Relaxed structures from a DFT study of Ag on Ta's site in TaN (P-6m2)

They can include metastable forms and reference structures, such as a clean host or a free molecule. Learned potentials proposed many of the starting structures, and made any amorphous part.

A periodic cell (AgN48Ta47), relaxed in PBEsol:
96
Lattice="0 -10.1294 0 -8.7723 5.0647 0 0 0 -11.4834" pbc="T T T"
N -2.912 -8.443 -10.053
N -0.005 -8.431 -10.053
N -4.4 -5.917 -10.054
N -1.469 -5.919 -10.053
N -5.843 -3.366 -10.053
N -2.936 -3.378 -10.053
N -4.379 -0.854 -10.053
N -1.448 -0.852 -10.054
N -7.31 -0.829 -10.054
N -7.31 -5.766 -9.964
N -0.123 -3.448 -9.964
N -5.725 1.617 -9.964
Ta -7.31 2.532 -8.672
Ta -1.462 -7.597 -8.613
Ta -8.768 -5.053 -8.609
Ta -5.852 -5.053 -8.609
Ta -2.932 -5.07 -8.611
Ta -0.012 -5.068 -8.609
Ta -7.31 -2.523 -8.611
Ta -4.386 -2.533 -8.613
Ta -1.471 -2.542 -8.609
Ta -5.836 -0.003 -8.609
Ta -2.916 -0.005 -8.611
Ta -4.377 2.523 -8.609
N -4.387 -5.91 -7.171
N -1.464 -5.909 -7.174
N -8.771 -3.374 -7.174
N -5.849 -3.374 -7.174
N -2.925 -3.379 -7.174
N -7.31 -0.843 -7.171
N -4.383 -0.845 -7.174
N -1.461 -0.845 -7.171
N -8.762 1.694 -7.186
N -5.858 1.694 -7.186
N -2.922 1.686 -7.174
N -7.31 4.209 -7.186
Ta -1.462 -7.597 -5.743
Ta -5.848 -5.068 -5.742
Ta -2.923 -5.065 -5.743
Ta -7.31 -2.533 -5.743
Ta -4.386 -2.533 -5.743
Ta -1.459 -2.531 -5.743
Ta -8.769 0.001 -5.742
Ta -5.851 0.001 -5.743
Ta -2.925 0 -5.743
Ta 0 -0.004 -5.743
Ta -7.31 2.532 -5.742
Ta -4.389 2.534 -5.743
N -4.387 -5.91 -4.314
N -1.464 -5.909 -4.311
N -8.771 -3.374 -4.311
N -5.849 -3.374 -4.311
N -2.925 -3.379 -4.311
N -7.31 -0.843 -4.314
N -4.383 -0.845 -4.311
N -1.461 -0.845 -4.314
N -8.762 1.694 -4.299
N -5.858 1.694 -4.299
N -2.923 1.686 -4.311
N -7.31 4.209 -4.299
Ta -1.462 -7.597 -2.872
Ta -8.768 -5.053 -2.876
Ta -5.852 -5.053 -2.876
Ta -2.932 -5.07 -2.874
Ta -0.012 -5.068 -2.876
Ta -7.31 -2.523 -2.874
Ta -4.386 -2.533 -2.872
Ta -1.47 -2.542 -2.876
Ta -5.836 -0.003 -2.876
Ta -2.916 -0.005 -2.874
Ta -4.377 2.523 -2.876
Ta -7.31 2.532 -2.813
N -7.31 -5.766 -1.521
N -0.123 -3.448 -1.521
N -5.724 1.617 -1.521
N -2.912 -8.443 -1.432
N -0.005 -8.431 -1.432
N -4.4 -5.917 -1.431
N -1.469 -5.919 -1.432
N -5.843 -3.366 -1.432
N -2.936 -3.378 -1.432
N -4.379 -0.854 -1.432
N -1.448 -0.852 -1.431
N -7.31 -0.829 -1.431
Ta -1.462 -7.597 -0.001
Ta -8.745 -5.065 -0.001
Ta -5.876 -5.065 -0.001
Ta -2.938 -5.073 -0.001
Ta -0.013 -5.041 -0.001
Ta -1.447 -2.556 -0.001
Ta -7.31 -2.517 -0.001
Ta -4.386 -2.533 -0.001
Ta -5.835 0.024 -0.001
Ta -2.91 -0.008 -0.001
Ag -7.31 2.533 -0.001
Ta -4.4 2.508 -0.001
